Relaxed crystal structures

Ca16CuSi7O32 (P1), relaxed in r2SCAN:
{"group": "P1", "cell": {"a": 8.74, "b": 10.373, "c": 8.718, "alpha": 73.45, "beta": 101.48, "gamma": 73.54}, "sites": [["Ca", "1a", 0.5074, 0.7015, 0.5097], ["Ca", "1a", 1.0019, 0.2947, 0.9927], ["Ca", "1a", 0.237, 0.7997, 0.7403], ["Ca", "1a", 0.2562, 0.1986, 0.7529], ["Ca", "1a", 0.3207, 0.4337, 0.9663], ["Ca", "1a", 0.1822, 0.571, 0.5209], ["Ca", "1a", 0.7799, 0.0627, 0.9319], ["Ca", "1a", 0.7293, 0.9284, 0.5676], ["Ca", "1a", 0.0084, 0.6994, 0.0059], ["Ca", "1a", 0.4942, 0.2955, 0.4882], ["Ca", "1a", 0.7424, 0.7965, 0.2398], ["Ca", "1a", 0.7639, 0.1972, 0.2599], ["Ca", "1a", 0.825, 0.4327, 0.4624], ["Ca", "1a", 0.6815, 0.5653, 0.0184], ["Ca", "1a", 0.2787, 0.0654, 0.4298], ["Ca", "1a", 0.2296, 0.929, 0.0683], ["Cu", "1a", 0.5758, 0.4078, 0.785], ["Si", "1a", 0.9331, 0.5794, 0.7112], ["Si", "1a", 0.4698, 0.0789, 0.1831], ["Si", "1a", 0.038, 0.9163, 0.3142], ["Si", "1a", 0.0696, 0.4163, 0.2794], ["Si", "1a", 0.438, 0.5796, 0.2121], ["Si", "1a", 0.968, 0.081, 0.6831], ["Si", "1a", 0.5364, 0.9173, 0.8134], ["O", "1a", 0.9952, 0.8597, 0.1583], ["O", "1a", 0.5137, 0.1335, 0.3408], ["O", "1a", 0.0871, 0.6373, 0.755], ["O", "1a", 0.3864, 0.367, 0.7314], ["O", "1a", 0.5545, 0.0727, 0.7228], ["O", "1a", 0.9497, 0.9257, 0.7743], ["O", "1a", 0.0236, 0.4254, 0.6911], ["O", "1a", 0.4629, 0.5818, 0.8009], ["O", "1a", 0.8854, 0.9395, 0.3933], ["O", "1a", 0.6234, 0.054, 0.1057], ["O", "1a", 0.3616, 0.5569, 0.3676], ["O", "1a", 0.1448, 0.4408, 0.124], ["O", "1a", 0.789, 0.6913, 0.5353], ["O", "1a", 0.7349, 0.2886, 0.9752], ["O", "1a", 0.2128, 0.8056, 0.4596], ["O", "1a", 0.295, 0.1899, 0.0379], ["O", "1a", 0.495, 0.8625, 0.6555], ["O", "1a", 0.0134, 0.1344, 0.841], ["O", "1a", 0.5944, 0.6359, 0.2505], ["O", "1a", 0.9118, 0.3615, 0.2389], ["O", "1a", 0.0603, 0.0693, 0.2236], ["O", "1a", 0.4501, 0.9244, 0.2749], ["O", "1a", 0.5283, 0.4248, 0.193], ["O", "1a", 0.9787, 0.5705, 0.2998], ["O", "1a", 0.3828, 0.9385, 0.8911], ["O", "1a", 0.1203, 0.0586, 0.6033], ["O", "1a", 0.8539, 0.5543, 0.8637], ["O", "1a", 0.6383, 0.4448, 0.6041], ["O", "1a", 0.2897, 0.6907, 0.0388], ["O", "1a", 0.2139, 0.3032, 0.4537], ["O", "1a", 0.7127, 0.8062, 0.957], ["O", "1a", 0.7927, 0.1919, 0.539]]}

Ca16VSi7O32 (P1), relaxed in r2SCAN:
{"group": "P1", "cell": {"a": 8.719, "b": 10.395, "c": 8.737, "alpha": 73.53, "beta": 101.46, "gamma": 73.38}, "sites": [["Ca", "1a", 0.5074, 0.7015, 0.5097], ["Ca", "1a", 1.0056, 0.2876, 1.0055], ["Ca", "1a", 0.2415, 0.7936, 0.7504], ["Ca", "1a", 0.2625, 0.1971, 0.7619], ["Ca", "1a", 0.3208, 0.4311, 0.9742], ["Ca", "1a", 0.1844, 0.5623, 0.5317], ["Ca", "1a", 0.783, 0.0531, 0.9413], ["Ca", "1a", 0.7337, 0.9237, 0.5772], ["Ca", "1a", 0.0136, 0.6958, 0.0168], ["Ca", "1a", 0.4956, 0.2932, 0.4952], ["Ca", "1a", 0.7452, 0.7927, 0.2498], ["Ca", "1a", 0.7662, 0.1929, 0.2693], ["Ca", "1a", 0.827, 0.4285, 0.471], ["Ca", "1a", 0.6817, 0.5681, 0.0298], ["Ca", "1a", 0.2819, 0.0625, 0.4403], ["Ca", "1a", 0.2318, 0.9258, 0.0751], ["V", "1a", 0.5865, 0.4076, 0.7939], ["Si", "1a", 0.9325, 0.5739, 0.7206], ["Si", "1a", 0.4722, 0.0756, 0.1916], ["Si", "1a", 0.0419, 0.9108, 0.3247], ["Si", "1a", 0.0696, 0.4131, 0.2863], ["Si", "1a", 0.4371, 0.576, 0.2209], ["Si", "1a", 0.971, 0.0784, 0.6925], ["Si", "1a", 0.5384, 0.9133, 0.82], ["O", "1a", 0.9983, 0.8552, 0.1682], ["O", "1a", 0.5169, 0.1299, 0.349], ["O", "1a", 0.0835, 0.634, 0.7699], ["O", "1a", 0.4002, 0.3608, 0.7429], ["O", "1a", 0.5558, 0.0683, 0.7294], ["O", "1a", 0.9518, 0.9239, 0.7837], ["O", "1a", 0.029, 0.4235, 0.6961], ["O", "1a", 0.4665, 0.5734, 0.8164], ["O", "1a", 0.8876, 0.936, 0.4019], ["O", "1a", 0.6262, 0.048, 0.1148], ["O", "1a", 0.3571, 0.5522, 0.3726], ["O", "1a", 0.1437, 0.438, 0.1305], ["O", "1a", 0.7907, 0.6884, 0.5444], ["O", "1a", 0.7337, 0.2803, 0.9819], ["O", "1a", 0.2151, 0.7978, 0.4712], ["O", "1a", 0.2979, 0.1875, 0.0461], ["O", "1a", 0.4977, 0.8578, 0.6633], ["O", "1a", 0.0161, 0.1315, 0.8504], ["O", "1a", 0.5925, 0.6341, 0.2608], ["O", "1a", 0.9126, 0.3573, 0.2454], ["O", "1a", 0.066, 0.0627, 0.2354], ["O", "1a", 0.4508, 0.9222, 0.2828], ["O", "1a", 0.5304, 0.4219, 0.2017], ["O", "1a", 0.9767, 0.5672, 0.306], ["O", "1a", 0.3861, 0.9339, 0.8995], ["O", "1a", 0.1234, 0.055, 0.6127], ["O", "1a", 0.8487, 0.5419, 0.8692], ["O", "1a", 0.6458, 0.4464, 0.6163], ["O", "1a", 0.2913, 0.6881, 0.0465], ["O", "1a", 0.2146, 0.3014, 0.4607], ["O", "1a", 0.7163, 0.8031, 0.9637], ["O", "1a", 0.795, 0.1899, 0.5485]]}

Ca16TiSi7O32 (P1), relaxed in r2SCAN:
{"group": "P1", "cell": {"a": 8.738, "b": 10.405, "c": 8.75, "alpha": 73.41, "beta": 101.46, "gamma": 73.39}, "sites": [["Ca", "1a", 0.5074, 0.7015, 0.5097], ["Ca", "1a", 1.0004, 0.2869, 1.0033], ["Ca", "1a", 0.2404, 0.7932, 0.7516], ["Ca", "1a", 0.2571, 0.1958, 0.7619], ["Ca", "1a", 0.3159, 0.4289, 0.9813], ["Ca", "1a", 0.1771, 0.5625, 0.5274], ["Ca", "1a", 0.7816, 0.0532, 0.9426], ["Ca", "1a", 0.731, 0.9256, 0.5762], ["Ca", "1a", 0.0108, 0.6959, 0.017], ["Ca", "1a", 0.4934, 0.2933, 0.4927], ["Ca", "1a", 0.7427, 0.7934, 0.2506], ["Ca", "1a", 0.7641, 0.1924, 0.2667], ["Ca", "1a", 0.823, 0.4254, 0.4747], ["Ca", "1a", 0.6855, 0.569, 0.0363], ["Ca", "1a", 0.2794, 0.0626, 0.4401], ["Ca", "1a", 0.2301, 0.9248, 0.0755], ["Ti", "1a", 0.5736, 0.4112, 0.7948], ["Si", "1a", 0.9316, 0.5738, 0.7217], ["Si", "1a", 0.4691, 0.0753, 0.1912], ["Si", "1a", 0.0413, 0.9094, 0.3259], ["Si", "1a", 0.0658, 0.4117, 0.2879], ["Si", "1a", 0.4341, 0.5762, 0.2218], ["Si", "1a", 0.969, 0.0761, 0.6921], ["Si", "1a", 0.5364, 0.9143, 0.8197], ["O", "1a", 0.997, 0.8535, 0.17], ["O", "1a", 0.5127, 0.1305, 0.3476], ["O", "1a", 0.0862, 0.6302, 0.7708], ["O", "1a", 0.3934, 0.3602, 0.7437], ["O", "1a", 0.5535, 0.0699, 0.7304], ["O", "1a", 0.9509, 0.9214, 0.7843], ["O", "1a", 0.0244, 0.4229, 0.6968], ["O", "1a", 0.4723, 0.5774, 0.8233], ["O", "1a", 0.8862, 0.936, 0.4014], ["O", "1a", 0.623, 0.0477, 0.1151], ["O", "1a", 0.3529, 0.5522, 0.3725], ["O", "1a", 0.1406, 0.4367, 0.133], ["O", "1a", 0.7905, 0.6896, 0.5456], ["O", "1a", 0.7358, 0.2768, 0.9819], ["O", "1a", 0.2136, 0.7953, 0.4732], ["O", "1a", 0.2946, 0.1872, 0.0459], ["O", "1a", 0.4968, 0.8601, 0.662], ["O", "1a", 0.015, 0.1296, 0.8492], ["O", "1a", 0.589, 0.6343, 0.2619], ["O", "1a", 0.9105, 0.3548, 0.2477], ["O", "1a", 0.067, 0.0602, 0.236], ["O", "1a", 0.4488, 0.9215, 0.2828], ["O", "1a", 0.5274, 0.4215, 0.2041], ["O", "1a", 0.9707, 0.5668, 0.3041], ["O", "1a", 0.3839, 0.9335, 0.8988], ["O", "1a", 0.1209, 0.0535, 0.6121], ["O", "1a", 0.8488, 0.5442, 0.8712], ["O", "1a", 0.6429, 0.4443, 0.6164], ["O", "1a", 0.288, 0.6877, 0.0474], ["O", "1a", 0.2114, 0.3018, 0.4624], ["O", "1a", 0.7138, 0.8043, 0.9645], ["O", "1a", 0.7926, 0.1863, 0.5483]]}
